Relaxed structures from a DFT study of a vacancy of Si next to interstitial O in SiC (P63mc); 4H polytype, on the hexagonal site of Si

They can include metastable forms, forms that only their symmetry keeps from distorting, and reference structures, such as a clean host or a free molecule. Many lattices were held, and may come from another functional. Learned potentials proposed many of the starting structures, and made any amorphous part.

A supercell with the defect (80 C, 1 O and 79 Si atoms, charge -1, net moment 1 μB), relaxed in HSE06:
160
Lattice="-6.1558 10.6622 0 7.6948 -2.6655 -10.0772 -12.3116 -5.3311 0" pbc="T T T"
Si -6.151 -5.335 -10.071
Si -0.003 -5.321 -10.075
Si -7.683 -2.664 -10.074
Si -1.555 -2.657 -10.071
Si 1.531 -2.66 -10.074
Si 4.619 -2.666 -10.075
Si -0.022 0.003 -10.071
Si 3.074 0.001 -10.071
Si -10.765 2.662 -10.073
Si 1.539 2.665 -10.075
Si 0.006 5.331 -10.076
C -4.618 -2.955 -8.269
C -5.98 0.064 -8.258
C -3.248 0.07 -8.257
C -6.174 -5.367 -8.181
C -3.064 -5.37 -8.185
C -7.67 -2.668 -8.185
C -1.571 -2.66 -8.181
C 1.525 -2.657 -8.182
C 4.613 -2.675 -8.183
O -4.614 -0.578 -8.174
C -9.153 -0.01 -8.187
C -0.081 0.003 -8.18
C 3.056 0.003 -8.181
C -10.759 2.647 -8.183
C -7.671 2.647 -8.188
C -4.618 2.717 -8.188
C -1.551 2.663 -8.184
C 1.54 2.662 -8.184
C -6.161 5.348 -8.183
C -3.072 5.343 -8.184
C 0.023 5.324 -8.185
Si -4.616 -6.235 -7.557
Si -0.021 -3.537 -7.552
Si 1.495 -0.88 -7.555
Si 4.599 -0.903 -7.555
Si -9.208 1.765 -7.556
Si -0.017 1.779 -7.552
Si 3.085 1.785 -7.554
Si -7.684 4.426 -7.554
Si -1.533 4.444 -7.555
Si 1.579 4.439 -7.557
Si -4.618 4.472 -7.552
Si -3.085 7.114 -7.556
Si 0.005 7.102 -7.558
Si -6.161 -3.587 -7.539
Si -3.077 -3.587 -7.537
Si -7.562 -0.896 -7.544
Si -1.673 -0.889 -7.541
Si -6.113 1.8 -7.54
Si -3.116 1.81 -7.541
C -7.701 -6.222 -5.662
C -6.156 -3.56 -5.655
C -3.081 -3.562 -5.652
C -9.23 -3.549 -5.662
C -10.761 -0.886 -5.663
C -7.671 -0.884 -5.657
C -1.565 -0.881 -5.653
C 1.525 -0.882 -5.66
C -12.311 1.776 -5.664
C -9.225 1.775 -5.663
C -6.148 1.781 -5.651
C -3.085 1.785 -5.652
C -0.004 1.782 -5.658
C -10.774 4.438 -5.662
C -7.694 4.439 -5.657
C -1.537 4.445 -5.66
C -4.619 4.452 -5.656
C -6.166 7.115 -5.657
C -3.084 7.112 -5.662
C -4.617 -0.891 -5.501
Si -6.155 -5.324 -5.043
Si -10.768 -2.665 -5.042
Si -7.68 -2.659 -5.038
Si -1.557 -2.658 -5.036
Si -4.618 -2.62 -5.048
Si -12.305 -0.001 -5.043
Si -9.211 -0.003 -5.043
Si -6.103 -0.019 -5.029
Si -3.13 -0.016 -5.029
Si -0.021 0.002 -5.04
Si 3.074 0.005 -5.045
Si -10.766 2.663 -5.045
Si -7.683 2.661 -5.035
Si -4.617 2.669 -5.028
Si -1.548 2.664 -5.036
Si -9.235 5.335 -5.037
Si -6.16 5.336 -5.035
Si -3.078 5.335 -5.037
Si -4.625 8.001 -5.041
Si -1.54 7.997 -5.045
C -9.233 -5.328 -3.156
C -10.769 -2.667 -3.153
C -12.309 -0.003 -3.155
C -13.851 2.664 -3.159
C -10.771 2.665 -3.158
C -12.312 5.336 -3.158
C -4.619 7.996 -3.152
C -7.693 -2.66 -3.146
C -4.617 -2.684 -3.127
C -9.232 0.001 -3.149
C -6.172 0.016 -3.117
C -3.063 0.016 -3.117
C -0.001 0.001 -3.146
C -7.696 2.665 -3.144
C -4.618 2.67 -3.136
C -1.54 2.666 -3.147
C -9.234 5.331 -3.147
C -6.158 5.333 -3.143
C -3.076 5.332 -3.147
C -7.697 8 -3.143
Si -10.771 -4.443 -2.522
Si -7.692 -4.436 -2.525
Si -12.31 -1.784 -2.527
Si -9.231 -1.773 -2.519
Si -6.146 -1.769 -2.518
Si -3.086 -1.77 -2.518
Si -13.846 0.888 -2.524
Si -10.772 0.888 -2.525
Si -7.697 0.892 -2.505
Si -4.617 0.886 -2.51
Si -1.538 0.89 -2.505
Si -15.39 3.558 -2.533
Si -12.31 3.566 -2.547
Si -9.23 3.559 -2.528
Si -6.158 3.554 -2.512
Si -3.076 3.553 -2.513
Si -10.772 6.223 -2.514
Si -7.698 6.224 -2.517
Si -4.615 6.22 -2.518
Si -6.157 8.886 -2.517
C -12.311 3.584 -0.671
C -10.766 -4.446 -0.623
C -12.309 -1.789 -0.643
C -9.237 -1.77 -0.62
C -6.156 -1.771 -0.614
C -13.845 0.896 -0.628
C -10.779 0.9 -0.628
C -7.708 0.895 -0.606
C -4.617 0.893 -0.609
C -1.529 0.887 -0.609
C -15.388 3.561 -0.643
C -9.233 3.565 -0.639
C -6.163 3.553 -0.612
C -3.075 3.554 -0.615
C -13.85 6.231 -0.626
C -10.77 6.223 -0.615
C -7.694 6.221 -0.618
C -4.611 6.217 -0.62
C -9.228 8.886 -0.614
C -6.145 8.881 -0.617
Si -13.834 2.689 -0.054
Si -10.788 2.692 -0.053
Si -10.774 -2.669 0.001
Si -12.311 -0.002 -0.005
Si -16.909 2.663 -0.001
Si -15.382 5.33 -0.004
Si -12.312 5.345 -0.006
Si -9.239 5.332 0
Si -10.771 8.001 0
